Relaxed point defects in AlSi2O6 (P-1)

Each is one defect in a periodic cell, named by the atoms that it adds and removes. Nearby atoms may have rearranged, and its site needn't be the most stable one. Unless it was free, the lattice is the bulk crystal's, which may come from another functional.

One interstitial O atom (Al8O49Si16, charge -2), loosely relaxed in r2SCAN+rVV10:
73
Lattice="-0.8657 -4.7554 9.1151 -10.4278 -0.0168 0.0526 -5.1949 -9.0594 0.014" pbc="T T T"
Al -3.734 -5.284 0.032
Al -6.258 -3.784 0.049
Al -14.151 -8.249 0.074
Al -6.661 -0.925 0.06
O -7.558 -4.973 0.649
O -4.993 -0.377 0.646
O -15.453 -9.399 0.731
O -7.561 -8.532 1.038
O -9.725 -6.745 1.036
O -10.124 -3.937 1.013
O -4.285 -6.765 1.097
O -12.427 -5.088 1.146
O -4.826 -4.095 1.148
O -6.979 -2.369 1.134
O -1.937 -2.218 1.072
O -12.77 -8.738 1.179
O -11.569 -5.39 2.375
Si -7.43 -8.311 2.658
Si -4.615 -6.883 2.69
Si -10.097 -6.747 2.659
Si -10.175 -4.026 2.678
Si -7.362 -2.513 2.731
Si -2.108 -2.248 2.697
Si -12.585 -8.585 2.805
Si -4.718 -3.929 2.771
O -6.113 -7.41 2.98
O -8.806 -3.085 3.014
O -3.538 -2.89 3.13
O -11.255 -7.782 3.155
O -8.776 -7.668 3.197
O -7.235 -9.795 3.281
O -6.148 -3.419 3.342
O -12.437 -10.084 3.387
O -13.946 -7.911 3.381
O -9.617 -5.381 3.448
O -4.434 -5.415 3.358
O -11.299 -3.062 3.384
O -10.321 -10.433 5.772
O -12.055 -8.422 5.813
O -2.582 -5.949 5.772
O -4.199 -3.851 5.776
O -5.099 -10.581 5.858
O -6.684 -8.479 5.882
O -7.797 -6.096 5.876
O -9.344 -3.95 5.909
O -12.886 -10.969 6.078
O -7.706 -10.902 6.122
O -10.415 -6.387 6.118
O -5.188 -6.309 6.053
Si -9.205 -11.42 6.412
Si -11.727 -9.894 6.401
Si -3.949 -5.337 6.381
Si -14.341 -11.513 6.51
Si -6.441 -9.958 6.503
Si -6.586 -6.982 6.474
Si -11.889 -6.946 6.466
Si -9.154 -5.449 6.466
O -9.508 -11.519 8.006
O -11.517 -9.709 7.995
O -3.757 -5.142 7.987
O -14.501 -11.616 8.128
O -6.242 -9.823 8.11
O -6.801 -7.07 8.087
O -12.124 -7.001 8.071
O -8.968 -5.308 8.092
O -3.696 -8.877 8.209
O -8.782 -8.98 8.434
O -6.341 -4.429 8.445
O -6.273 -13.402 8.462
Al -9.882 -12.913 9.117
Al -10.15 -10.038 9.129
Al -12.623 -8.53 9.114
Al -2.352 -5.577 9.096

One interstitial O atom (Al8O49Si16, charge -4), loosely relaxed in r2SCAN+rVV10:
73
Lattice="-0.8657 -4.7554 9.1151 -10.4278 -0.0168 0.0526 -5.1949 -9.0594 0.014" pbc="T T T"
Al -4.103 -5.371 0.02
Al -6.675 -0.835 0.038
Al -8.899 -8.19 0.051
O -12.844 -4.87 0.717
O -4.968 -0.365 0.672
O -4.505 -6.84 1.045
O -4.989 -4.035 1.001
O -1.778 -2.199 1.04
O -15.195 -9.556 1.091
O -12.763 -8.554 1.056
O -7.425 -8.525 1.131
O -9.598 -6.773 1.06
O -10.119 -4.002 1.122
O -7.159 -2.235 1.093
O -7.554 -4.945 1.165
O -14.895 -9.028 2.456
Si -9.892 -6.901 2.648
Si -4.8 -3.959 2.612
Si -2.072 -2.34 2.633
Si -12.67 -8.441 2.693
Si -4.67 -7.062 2.68
Si -9.947 -3.917 2.729
Si -7.313 -2.361 2.702
Si -7.333 -8.399 2.763
O -11.271 -7.617 2.981
O -3.501 -3.017 2.957
O -6.183 -7.387 3.242
O -4.627 -5.439 3.182
O -8.719 -2.987 3.189
O -12.398 -9.92 3.329
O -7.2 -9.922 3.314
O -8.732 -7.816 3.32
O -9.84 -5.42 3.318
O -11.324 -3.275 3.326
O -6.071 -3.211 3.296
O -13.679 -7.446 3.509
O -5.168 -10.525 5.807
O -6.715 -8.428 5.841
O -7.746 -5.998 5.836
O -9.314 -3.89 5.833
O -10.403 -10.607 5.859
O -11.918 -8.435 5.911
O -2.561 -6.031 5.864
O -4.143 -3.921 5.871
O -7.761 -10.891 5.958
O -10.355 -6.337 6.007
O -12.982 -10.837 6.144
O -5.15 -6.354 6.172
Si -6.556 -9.928 6.425
Si -9.129 -5.386 6.428
Si -14.426 -11.464 6.493
Si -9.176 -11.467 6.468
Si -11.703 -9.916 6.53
Si -6.616 -6.955 6.509
Si -11.767 -6.929 6.498
Si -3.896 -5.391 6.506
O -6.385 -9.842 8.028
O -8.951 -8.848 7.983
O -8.948 -5.244 8.031
O -1.099 -4.347 8.027
O -14.656 -11.554 8.093
O -9.318 -11.561 8.074
O -11.524 -9.783 8.131
O -11.942 -7.028 8.109
O -6.878 -7.046 8.099
O -3.687 -5.222 8.109
O -3.67 -8.909 8.442
O -6.234 -4.427 8.447
Al -15.264 -13.073 9.062
Al -7.575 -8.622 9.124
Al -2.053 -5.409 9.089
Al -9.784 -9.932 9.152
Al -12.407 -8.448 9.161

One interstitial O atom (Al8O49Si16, charge +1, atomic moments summing to 0.9 μB), loosely relaxed in r2SCAN+rVV10:
73
Lattice="-0.8657 -4.7554 9.1151 -10.4278 -0.0168 0.0526 -5.1949 -9.0594 0.014" pbc="T T T"
O -11.765 -6.702 0.21
O -13.01 -4.58 0.17
O -7.558 -4.902 0.644
O -10.233 -0.423 0.66
O -5.001 -0.37 0.688
O -12.254 -5.905 1.001
O -7.546 -8.633 1.124
O -4.385 -6.815 1.114
O -4.967 -4.109 1.101
O -7.015 -2.279 1.12
O -1.785 -2.263 1.083
O -12.82 -8.712 1.172
O -9.517 -6.796 1.154
O -10.168 -4.138 1.157
Si -7.329 -8.457 2.744
Si -4.635 -6.898 2.742
Si -4.753 -3.922 2.726
Si -7.271 -2.39 2.735
Si -2.049 -2.355 2.705
Si -12.56 -8.504 2.785
Si -9.831 -6.925 2.762
Si -9.965 -3.954 2.787
O -11.311 -7.509 3.031
O -3.528 -2.914 3.007
O -6.108 -7.453 3.056
O -8.742 -2.952 3.074
O -7.048 -9.937 3.335
O -4.443 -5.398 3.309
O -6.13 -3.358 3.342
O -12.292 -9.974 3.393
O -13.915 -7.872 3.399
O -8.7 -7.887 3.382
O -9.709 -5.434 3.379
O -11.356 -3.365 3.361
O -5.174 -10.438 5.749
O -2.587 -5.899 5.743
O -10.393 -10.455 5.797
O -12.054 -8.385 5.793
O -6.832 -8.364 5.768
O -7.798 -5.919 5.789
O -9.446 -3.861 5.809
O -4.232 -3.842 5.778
O -7.775 -10.853 6.094
O -10.4 -6.343 6.12
O -5.179 -6.328 6.061
O -13.003 -10.851 6.199
Si -14.486 -11.435 6.435
Si -9.249 -11.419 6.411
Si -11.755 -9.851 6.409
Si -6.552 -9.841 6.351
Si -11.884 -6.892 6.398
Si -6.654 -6.881 6.396
Si -9.17 -5.34 6.409
Si -3.961 -5.32 6.373
O -14.808 -11.533 8.047
O -9.516 -11.522 8.026
O -11.508 -9.613 8.026
O -6.302 -9.616 7.969
O -12.203 -7.001 8.01
O -6.897 -6.978 8.016
O -8.947 -5.152 8.026
O -3.757 -5.151 7.996
O -6.307 -13.444 8.435
O -11.489 -13.458 8.496
O -8.889 -8.893 8.458
Al -9.824 -12.967 9.137
Al -5.055 -10.163 9.118
Al -10.087 -10.118 9.135
Al -7.239 -8.397 9.113
Al -7.543 -5.597 9.138
Al -2.36 -5.562 9.099
Al -15.077 -13.02 9.153
Al -12.346 -8.36 9.154

One interstitial O atom (Al8O49Si16, charge -1, atomic moments summing to 0.8 μB), loosely relaxed in r2SCAN+rVV10:
73
Lattice="-0.8657 -4.7554 9.1151 -10.4278 -0.0168 0.0526 -5.1949 -9.0594 0.014" pbc="T T T"
Al -9.303 -5.368 0.049
Al -6.646 -0.86 0.036
Al -14.136 -8.183 0.069
O -15.373 -9.412 0.74
O -7.62 -4.9 0.705
O -4.956 -0.412 0.666
O -7.5 -8.609 1.109
O -9.61 -6.837 1.137
O -4.333 -6.732 1.062
O -10.236 -4.116 1.099
O -4.908 -4.04 1.103
O -7.024 -2.294 1.111
O -1.86 -2.261 1.083
O -12.703 -8.633 1.155
O -12.75 -4.985 1.166
O -12.257 -5.833 2.064
Si -7.254 -8.417 2.717
Si -4.551 -6.846 2.673
Si -10.025 -3.968 2.711
Si -4.743 -3.892 2.722
Si -7.314 -2.409 2.716
Si -2.066 -2.336 2.7
Si -12.511 -8.485 2.78
Si -9.827 -6.924 2.758
O -6.004 -7.459 3.023
O -8.772 -2.999 3.033
O -3.545 -2.865 3.079
O -11.157 -7.717 3.181
O -7.042 -9.907 3.315
O -4.456 -5.366 3.322
O -6.145 -3.349 3.328
O -12.38 -9.991 3.358
O -13.858 -7.829 3.382
O -8.586 -7.774 3.352
O -9.728 -5.427 3.356
O -11.358 -3.324 3.365
O -10.37 -10.509 5.839
O -5.163 -10.529 5.804
O -6.755 -8.419 5.826
O -7.769 -5.981 5.838
O -2.543 -5.979 5.805
O -4.159 -3.884 5.825
O -11.984 -8.442 5.862
O -9.416 -3.909 5.857
O -12.955 -10.938 6.042
O -7.756 -10.864 6.095
O -10.364 -6.383 6.129
O -5.161 -6.322 6.082
Si -11.764 -9.932 6.443
Si -6.507 -9.899 6.439
Si -6.603 -6.931 6.441
Si -3.91 -5.372 6.418
Si -14.414 -11.468 6.461
Si -9.211 -11.451 6.451
Si -11.83 -6.959 6.486
Si -9.143 -5.385 6.455
O -6.867 -7.031 8.049
O -3.698 -5.183 8.029
O -14.586 -11.541 8.082
O -9.459 -11.542 8.065
O -11.594 -9.811 8.065
O -6.33 -9.748 8.054
O -12.05 -7.033 8.097
O -8.93 -5.199 8.069
O -3.733 -8.805 8.169
O -6.241 -13.426 8.474
O -8.91 -8.926 8.493
O -6.265 -4.416 8.471
Al -4.737 -9.964 9.044
Al -9.797 -12.983 9.147
Al -12.652 -8.52 9.085
Al -7.216 -8.479 9.132
Al -2.274 -5.608 9.115

One interstitial O atom (Al8O49Si16, charge -3, atomic moments summing to 0.8 μB), loosely relaxed in r2SCAN+rVV10:
73
Lattice="-0.8657 -4.7554 9.1151 -10.4278 -0.0168 0.0526 -5.1949 -9.0594 0.014" pbc="T T T"
Al -8.892 -8.212 0.044
Al -4.086 -5.387 0.016
Al -6.676 -0.812 0.043
Al -11.559 -3.679 0.053
O -12.84 -4.874 0.721
O -4.967 -0.366 0.674
O -4.509 -6.839 1.046
O -7.541 -4.97 0.962
O -4.977 -4.042 1.021
O -1.771 -2.198 1.049
O -15.199 -9.555 1.096
O -12.773 -8.558 1.067
O -7.428 -8.529 1.13
O -9.591 -6.783 1.077
O -10.137 -4.054 1.133
O -7.102 -2.244 1.102
O -14.92 -9.036 2.463
Si -4.781 -3.957 2.64
Si -2.067 -2.336 2.643
Si -12.679 -8.437 2.705
Si -4.675 -7.067 2.684
Si -9.897 -6.914 2.673
Si -9.964 -3.924 2.744
Si -7.3 -2.346 2.714
Si -7.333 -8.407 2.765
O -11.287 -7.604 2.986
O -3.499 -3.004 2.972
O -8.706 -3.009 3.14
O -6.204 -7.363 3.228
O -4.624 -5.442 3.188
O -12.396 -9.915 3.342
O -7.19 -9.923 3.327
O -8.739 -7.836 3.323
O -9.805 -5.426 3.325
O -11.327 -3.279 3.341
O -6.082 -3.236 3.299
O -13.694 -7.456 3.521
O -5.164 -10.522 5.795
O -6.747 -8.422 5.838
O -7.734 -5.98 5.831
O -9.33 -3.895 5.825
O -10.392 -10.57 5.854
O -11.938 -8.429 5.907
O -2.54 -6.007 5.851
O -4.156 -3.922 5.853
O -7.773 -10.87 5.997
O -10.328 -6.376 6.026
O -12.984 -10.854 6.132
O -5.127 -6.368 6.159
Si -9.191 -11.478 6.45
Si -6.539 -9.922 6.412
Si -9.125 -5.384 6.427
Si -14.432 -11.472 6.486
Si -11.723 -9.915 6.503
Si -11.768 -6.924 6.495
Si -6.601 -6.94 6.481
Si -3.883 -5.39 6.491
O -6.367 -9.789 8.019
O -8.941 -5.243 8.032
O -1.095 -4.347 8.016
O -14.661 -11.555 8.088
O -9.372 -11.55 8.06
O -11.531 -9.778 8.112
O -11.945 -7.031 8.108
O -6.87 -7.033 8.08
O -3.683 -5.216 8.096
O -8.961 -8.821 8.188
O -3.673 -8.908 8.447
O -6.236 -4.417 8.454
Al -15.27 -13.079 9.065
Al -9.936 -10.024 9.15
Al -7.422 -8.533 9.12
Al -2.043 -5.405 9.085

Al in place of one Si atom (Al9O48Si15, charge -2, atomic moments summing to 0.8 μB), loosely relaxed in r2SCAN+rVV10:
72
Lattice="-0.8657 -4.7554 9.1151 -10.4278 -0.0168 0.0526 -5.1949 -9.0594 0.014" pbc="T T T"
Al -4.062 -5.388 0.041
Al -6.535 -3.804 0.046
Al -14.152 -8.268 0.105
Al -6.682 -0.872 0.079
O -4.983 -0.376 0.644
O -12.788 -4.935 0.704
O -10.243 -0.405 0.705
O -7.519 -5.026 0.953
O -12.757 -8.682 1.127
O -7.566 -8.618 1.093
O -4.402 -6.827 1.129
O -9.633 -6.748 1.082
O -4.937 -4.102 1.09
O -10.113 -4.005 1.119
O -1.836 -2.277 1.068
O -7.026 -2.31 1.154
Si -7.392 -8.419 2.709
Si -9.88 -6.808 2.707
Si -4.754 -3.959 2.704
Si -9.908 -3.858 2.734
Si -2.068 -2.355 2.684
Si -4.677 -6.928 2.752
Si -7.217 -2.361 2.782
Al -12.542 -8.443 2.863
O -6.201 -7.398 3.04
O -3.523 -2.95 3.039
O -11.339 -7.24 3.128
O -8.73 -2.84 3.126
O -7.119 -9.913 3.294
O -8.771 -7.844 3.307
O -4.451 -5.42 3.322
O -9.586 -5.326 3.315
O -11.319 -3.305 3.34
O -6.127 -3.424 3.353
O -12.12 -10.009 3.454
O -14.085 -7.95 3.473
O -10.35 -10.498 5.825
O -5.13 -10.517 5.829
O -6.751 -8.447 5.841
O -7.798 -6.037 5.84
O -2.597 -5.974 5.784
O -4.208 -3.882 5.805
O -12.022 -8.44 5.852
O -9.376 -3.914 5.863
O -7.724 -10.93 6.041
O -10.418 -6.342 6.079
O -5.197 -6.349 6.1
O -12.938 -10.925 6.179
Si -9.2 -11.451 6.434
Si -6.516 -9.93 6.438
Si -11.864 -6.943 6.437
Si -9.157 -5.41 6.448
Si -3.963 -5.365 6.403
Si -14.411 -11.489 6.502
Si -11.713 -9.91 6.466
Si -6.641 -6.965 6.489
O -9.413 -11.544 8.041
O -6.34 -9.799 8.049
O -3.748 -5.181 8.011
O -14.676 -11.585 8.108
O -11.504 -9.727 8.074
O -6.857 -7.056 8.093
O -12.114 -7.021 8.052
O -8.972 -5.259 8.055
O -8.919 -8.83 8.192
O -6.302 -4.42 8.439
O -6.279 -13.444 8.47
O -3.666 -8.95 8.453
Al -9.862 -12.923 9.141
Al -9.923 -10.006 9.145
Al -12.414 -8.477 9.147
Al -2.344 -5.587 9.104

Al in place of one Si atom (Al9O48Si15, charge -4, atomic moments summing to 0.8 μB), loosely relaxed in r2SCAN+rVV10:
72
Lattice="-0.8657 -4.7554 9.1151 -10.4278 -0.0168 0.0526 -5.1949 -9.0594 0.014" pbc="T T T"
Al -8.995 -8.142 0.041
Al -3.894 -5.235 0.034
Al -6.668 -3.923 0.041
Al -14.154 -8.22 0.103
Al -6.688 -0.895 0.071
O -10.242 -0.385 0.711
O -4.992 -0.366 0.657
O -12.751 -5.006 1.006
O -12.757 -8.676 1.109
O -7.558 -8.615 1.087
O -4.399 -6.786 1.089
O -9.635 -6.747 1.073
O -7.541 -5.024 1.142
O -10.145 -3.961 1.079
O -4.938 -4.034 1.065
O -7.087 -2.309 1.134
O -1.901 -2.265 1.065
Si -7.364 -8.404 2.693
Si -4.653 -6.888 2.701
Si -9.863 -6.797 2.684
Si -9.942 -3.857 2.684
Si -4.777 -3.931 2.668
Si -2.101 -2.354 2.672
Al -12.53 -8.442 2.835
Si -7.261 -2.379 2.754
O -6.14 -7.439 3.036
O -11.277 -7.324 3.147
O -3.556 -2.921 3.07
O -8.768 -2.85 3.132
O -7.138 -9.905 3.284
O -8.713 -7.783 3.307
O -4.492 -5.389 3.305
O -9.669 -5.314 3.317
O -6.135 -3.388 3.35
O -11.335 -3.28 3.326
O -12.184 -10.02 3.429
O -14.039 -7.875 3.451
O -10.359 -10.569 5.831
O -5.142 -10.557 5.837
O -7.831 -6.088 5.841
O -2.624 -6.054 5.814
O -4.133 -3.893 5.824
O -11.944 -8.465 5.872
O -6.678 -8.455 5.854
O -9.339 -3.918 5.868
O -7.706 -10.917 6.023
O -12.929 -10.923 6.128
O -10.463 -6.29 6.083
O -5.245 -6.291 6.094
Si -3.964 -5.386 6.426
Si -14.387 -11.484 6.507
Si -9.165 -11.451 6.457
Si -11.694 -9.94 6.501
Si -6.502 -9.935 6.486
Si -11.859 -6.98 6.49
Si -6.651 -6.98 6.518
Si -9.167 -5.421 6.457
O -8.927 -8.815 8.006
O -3.749 -5.207 8.029
O -14.608 -11.586 8.107
O -9.349 -11.563 8.055
O -6.33 -9.851 8.087
O -11.515 -9.81 8.102
O -12.091 -7.054 8.093
O -6.853 -7.049 8.11
O -8.976 -5.258 8.056
O -3.719 -8.848 8.162
O -6.298 -4.41 8.447
O -6.281 -13.446 8.465
Al -9.806 -9.887 9.147
Al -12.585 -8.626 9.146
Al -2.333 -5.629 9.103

Al in place of one O atom (Al9O47Si16, charge +1), relaxed in r2SCAN+rVV10:
72
Lattice="-0.8657 -4.7554 9.1151 -10.4278 -0.0168 0.0526 -5.1949 -9.0594 0.014" pbc="T T T"
Al -6.529 -0.819 0.043
Al -1.391 -0.802 0.144
Al -14.162 -8.25 0.203
O -10.062 -0.583 0.532
O -12.881 -4.963 0.694
O -4.852 -0.347 0.656
O -9.627 -6.695 1.023
O -7.565 -4.969 1.022
O -5.035 -4.051 1.02
O -1.939 -2.258 1.034
O -12.634 -8.525 1.101
O -7.386 -8.476 1.117
O -4.512 -6.848 1.114
O -10.083 -3.569 1.102
O -7.484 -2.098 1.092
Si -9.808 -6.734 2.638
Si -4.875 -3.875 2.631
Si -12.454 -8.334 2.743
Si -2.207 -2.307 2.672
Si -7.308 -8.345 2.763
Si -4.648 -6.841 2.757
Si -10.018 -3.714 2.777
Si -7.399 -2.243 2.767
O -3.669 -2.861 2.997
O -11.231 -7.364 3.076
O -6.01 -7.532 3.223
O -9.753 -5.227 3.214
O -6.242 -3.247 3.218
O -7.204 -9.877 3.271
O -12.23 -9.827 3.321
O -13.821 -7.725 3.341
O -8.648 -7.643 3.299
O -4.555 -5.324 3.282
O -11.472 -3.277 3.325
O -8.863 -2.7 3.266
O -10.449 -10.552 5.845
O -5.177 -10.567 5.809
O -2.477 -5.97 5.833
O -4.179 -3.907 5.827
O -7.801 -10.841 5.892
O -12.055 -8.487 5.921
O -6.698 -8.404 5.862
O -7.636 -5.971 5.915
O -9.369 -3.975 5.893
O -10.304 -6.435 6.038
O -13.004 -10.946 6.285
O -5.038 -6.399 6.288
Si -9.215 -11.443 6.37
Si -6.558 -9.929 6.363
Si -11.768 -6.991 6.416
Si -9.071 -5.466 6.412
Si -14.477 -11.535 6.508
Si -3.835 -5.349 6.461
Si -11.763 -9.955 6.564
Si -6.523 -6.964 6.571
O -9.307 -11.436 8.005
O -6.496 -9.844 8
O -3.482 -5.051 8.043
O -14.87 -11.689 8.101
O -11.846 -7.035 8.102
O -9 -5.418 8.1
O -11.514 -9.74 8.177
O -9.219 -8.34 8.237
O -6.841 -7.073 8.181
O -3.715 -9.022 8.395
O -6.141 -4.44 8.41
Al -9.72 -12.828 9.134
Al -5.06 -10.129 9.118
Al -9.826 -9.95 9.099
Al -7.524 -8.638 9.1
Al -9.999 -6.969 9.097
Al -12.522 -8.501 9.161

Al in place of one O atom (Al9O47Si16, charge +3), loosely relaxed in r2SCAN+rVV10:
72
Lattice="-0.8657 -4.7554 9.1151 -10.4278 -0.0168 0.0526 -5.1949 -9.0594 0.014" pbc="T T T"
Al -9.158 -5.304 0.048
Al -11.79 -6.676 0.09
Al -4 -5.305 0.178
Al -11.601 -3.71 0.24
O -10.432 -9.087 0.511
O -12.679 -5.104 0.607
O -7.48 -4.883 0.674
O -10.306 -0.41 0.701
O -4.555 -6.77 1.04
O -7.674 -8.665 1.086
O -12.722 -8.139 1.078
O -10.042 -6.646 1.077
O -10.063 -3.997 1.105
O -4.81 -3.943 1.138
O -1.93 -2.316 1.138
O -6.981 -2.201 1.074
Si -7.479 -8.423 2.707
Si -4.825 -6.843 2.684
Si -7.226 -2.233 2.703
Si -12.655 -8.254 2.775
Si -10.002 -6.771 2.774
Si -9.875 -3.818 2.755
Si -4.724 -3.836 2.796
Si -2.052 -2.323 2.793
O -6.309 -7.359 2.996
O -8.673 -2.814 3.083
O -12.287 -9.755 3.193
O -8.906 -7.852 3.213
O -11.496 -7.213 3.198
O -3.457 -2.955 3.22
O -7.128 -9.865 3.336
O -14.114 -7.857 3.314
O -4.584 -5.366 3.286
O -9.609 -5.312 3.319
O -6.073 -3.152 3.342
O -11.25 -3.242 3.36
O -6.74 -8.414 5.803
O -2.66 -6.105 5.781
O -7.932 -6.033 5.835
O -4.068 -3.841 5.847
O -10.205 -10.446 5.905
O -4.98 -10.437 5.855
O -12.068 -8.573 5.92
O -5.291 -6.203 5.934
O -9.556 -3.953 5.904
O -12.82 -11.133 6.049
O -7.57 -10.899 6.237
O -10.496 -6.461 6.213
Si -6.673 -6.897 6.343
Si -3.98 -5.373 6.336
Si -14.343 -11.54 6.411
Si -11.673 -10.047 6.411
Si -6.371 -9.847 6.438
Si -9.06 -11.432 6.496
Si -11.96 -7.062 6.483
Si -9.286 -5.446 6.475
O -6.067 -9.579 8.047
O -6.807 -6.941 7.993
O -3.864 -5.273 7.99
O -14.374 -11.575 8.116
O -9.39 -11.529 8.126
O -11.635 -10.042 8.114
O -12.293 -7.185 8.1
O -9.043 -5.221 8.112
O -11.761 -12.999 8.403
O -8.766 -8.937 8.437
O -1.176 -4.457 8.41
Al -9.813 -13.009 9.022
Al -7.568 -5.643 9.012
Al -7.121 -8.382 9.128
Al -2.428 -5.655 9.113
Al -15.185 -12.985 9.159

Al in place of one O atom (Al9O47Si16, charge +5), loosely relaxed in r2SCAN+rVV10:
72
Lattice="-0.8657 -4.7554 9.1151 -10.4278 -0.0168 0.0526 -5.1949 -9.0594 0.014" pbc="T T T"
Al -4.117 -5.494 0.049
Al -6.512 -0.88 0.045
Al -14.083 -8.196 0.121
Al -8.861 -2.411 0.108
Al -11.753 -3.788 0.224
Al -1.647 -0.715 0.155
O -7.761 -4.682 0.526
O -10.13 -9.373 0.729
O -12.867 -5.042 0.813
O -2.014 -2.26 1.02
O -7.57 -8.457 1.14
O -4.488 -6.94 1.149
O -9.8 -6.696 1.131
O -5.041 -4.222 1.13
O -10.051 -3.694 1.086
O -7.364 -2.19 1.135
O -12.697 -8.598 1.195
Si -2.261 -2.319 2.691
Si -12.578 -8.427 2.838
Si -7.44 -8.364 2.805
Si -4.715 -6.92 2.796
Si -9.904 -6.734 2.764
Si -4.852 -3.974 2.753
Si -10.03 -3.713 2.821
Si -7.331 -2.301 2.853
O -3.712 -2.878 3.036
O -6.18 -7.448 3.167
O -8.862 -2.679 3.206
O -7.218 -9.891 3.264
O -9.739 -5.225 3.283
O -6.278 -3.409 3.279
O -11.505 -3.308 3.272
O -12.127 -9.876 3.366
O -13.966 -7.904 3.432
O -8.83 -7.75 3.361
O -4.487 -5.426 3.351
O -11.438 -7.24 3.486
Si -11.726 -6.899 5.325
O -2.447 -5.817 5.583
O -5.184 -10.672 5.772
O -12.17 -8.359 5.78
O -4.294 -3.863 5.791
O -10.43 -10.374 5.868
O -6.687 -8.475 5.877
O -10.285 -6.472 5.902
O -7.628 -6.039 5.93
O -7.824 -10.89 6.001
O -9.294 -4.012 5.975
O -4.986 -6.443 6.134
O -12.989 -10.867 6.209
Si -3.837 -5.327 6.308
Si -9.296 -11.415 6.359
Si -6.53 -10.01 6.353
Si -11.822 -9.797 6.437
Si -9.06 -5.528 6.41
Si -14.421 -11.537 6.488
Si -6.45 -7.001 6.482
O -3.601 -5.107 7.948
O -9.529 -11.465 8.02
O -6.381 -9.913 8.011
O -14.699 -11.64 8.113
O -11.599 -9.463 8.081
O -6.729 -7.085 8.144
O -8.995 -5.61 8.16
O -9.019 -8.632 8.365
O -11.481 -13.443 8.484
O -3.751 -9.03 8.537
O -11.304 -4.787 8.807
Al -7.107 -8.612 9.004
O -11.26 -6.279 9.015
Al -9.84 -12.902 9.082
Al -10.22 -10.152 9.053

Al in place of one O atom (Al9O47Si16, charge -1), loosely relaxed in r2SCAN+rVV10:
72
Lattice="-0.8657 -4.7554 9.1151 -10.4278 -0.0168 0.0526 -5.1949 -9.0594 0.014" pbc="T T T"
Al -6.739 -0.892 0.037
Al -14.227 -8.189 0.185
O -7.502 -4.975 0.618
O -5.064 -0.363 0.624
O -15.493 -9.424 0.764
O -7.644 -8.659 1.044
O -9.603 -6.77 1.069
O -10.089 -4.001 1.064
O -4.786 -3.976 1.064
O -7.003 -2.377 1.07
O -1.912 -2.261 1.061
O -12.819 -8.766 1.243
O -4.373 -6.83 1.24
O -12.68 -4.989 1.164
Si -7.456 -8.383 2.644
Si -9.88 -6.824 2.676
Si -4.603 -3.879 2.68
Si -9.918 -3.849 2.674
Si -7.148 -2.466 2.692
Si -2.019 -2.292 2.679
Si -12.394 -8.608 2.845
Si -4.885 -6.802 2.799
O -6.488 -7.11 2.858
O -11.327 -7.4 3.02
O -8.656 -2.892 3.08
O -3.481 -2.809 3.145
O -7.002 -9.818 3.249
O -11.846 -10.092 3.263
O -8.856 -7.916 3.3
O -9.667 -5.342 3.285
O -4.394 -5.333 3.344
O -6.069 -3.495 3.28
O -11.238 -3.19 3.343
Al -13.912 -7.822 4.494
O -2.923 -6.455 5.705
O -10.277 -10.537 5.821
O -5.026 -10.437 5.812
O -11.98 -8.514 5.822
O -6.703 -8.416 5.807
O -8.071 -6.149 5.834
O -3.953 -3.911 5.768
O -9.439 -3.867 5.916
O -5.454 -6.099 5.978
O -12.867 -11.021 6.085
O -7.632 -10.874 6.104
O -10.678 -6.172 6.065
Si -9.091 -11.468 6.428
Si -6.779 -6.921 6.411
Si -4.081 -5.391 6.379
Si -11.674 -10.01 6.466
Si -6.406 -9.876 6.471
Si -11.932 -7.046 6.53
Si -9.326 -5.364 6.492
Si -14.361 -11.447 6.559
O -3.629 -8.868 7.898
O -9.425 -11.595 8.014
O -6.899 -7.012 8.021
O -3.781 -5.272 7.958
O -11.491 -9.797 8.051
O -6.208 -9.738 8.067
O -12.089 -7.048 8.106
O -9.064 -5.257 8.1
O -14.583 -11.58 8.168
O -8.779 -9.003 8.401
O -11.588 -13.432 8.455
O -6.334 -13.41 8.514
Al -9.898 -12.97 9.094
Al -10.091 -10.066 9.149
Al -4.493 -9.912 9.119
Al -7.114 -8.505 9.115
Al -2.359 -5.631 9.109
Al -12.72 -8.649 9.161

Al in place of one O atom (Al9O47Si16, charge -3), loosely relaxed in r2SCAN+rVV10:
72
Lattice="-0.8657 -4.7554 9.1151 -10.4278 -0.0168 0.0526 -5.1949 -9.0594 0.014" pbc="T T T"
Al -6.637 -3.757 0.03
Al -1.262 -0.631 0.01
Al -14.576 -8.571 0.114
Al -4.026 -5.374 0.134
Al -8.768 -5.197 0.086
Al -11.567 -3.721 0.169
O -12.705 -5.08 0.605
O -7.604 -8.475 1.021
O -4.577 -6.824 1.027
O -4.843 -3.97 1.038
O -1.945 -2.293 1.024
O -7.126 -2.157 1.022
O -10.17 -9.485 1.057
O -12.709 -8.136 1.067
O -10.083 -6.616 1.055
O -10.036 -3.962 1.063
O -15.461 -9.6 1.231
O -7.425 -4.939 1.191
Si -7.471 -8.38 2.626
Si -4.822 -6.864 2.65
Si -2.09 -2.299 2.642
Si -7.256 -2.222 2.628
Si -12.632 -8.254 2.716
Si -10.011 -6.741 2.704
Si -9.878 -3.777 2.688
Si -4.755 -3.841 2.658
O -6.229 -7.469 3.108
O -3.41 -3.085 3.118
O -8.645 -2.866 3.144
O -12.392 -9.762 3.209
O -8.822 -7.693 3.205
O -11.445 -7.278 3.223
O -4.684 -5.357 3.23
O -7.333 -9.864 3.263
O -14.024 -7.729 3.342
O -9.772 -5.268 3.312
O -11.24 -3.127 3.277
O -6.023 -3.054 3.267
O -5.133 -10.559 5.827
O -6.671 -8.435 5.845
O -2.639 -6.093 5.814
O -12.954 -10.911 5.919
O -10.331 -10.574 5.899
O -11.952 -8.483 5.875
O -7.869 -6.068 5.902
O -9.362 -3.958 5.908
O -4.095 -3.874 5.903
O -5.242 -6.252 6.007
O -7.714 -10.885 6.137
O -10.425 -6.376 6.137
Si -14.371 -11.512 6.426
Si -11.724 -9.982 6.416
Si -6.485 -9.913 6.469
Si -11.862 -6.981 6.502
Si -6.633 -6.939 6.465
Si -3.95 -5.384 6.454
Si -9.151 -11.459 6.587
Si -9.199 -5.429 6.584
O -8.88 -8.869 8.015
O -1.146 -4.367 7.987
O -14.342 -11.468 8.077
O -11.774 -9.98 8.069
O -6.172 -9.736 8.051
O -12.151 -7.166 8.085
O -6.745 -6.977 8.079
O -3.845 -5.302 8.067
O -11.808 -12.914 8.231
O -9.416 -11.572 8.194
O -8.965 -5.265 8.191
Al -12.62 -11.491 9.046
Al -10.102 -13.155 9.13
Al -7.25 -5.456 9.125
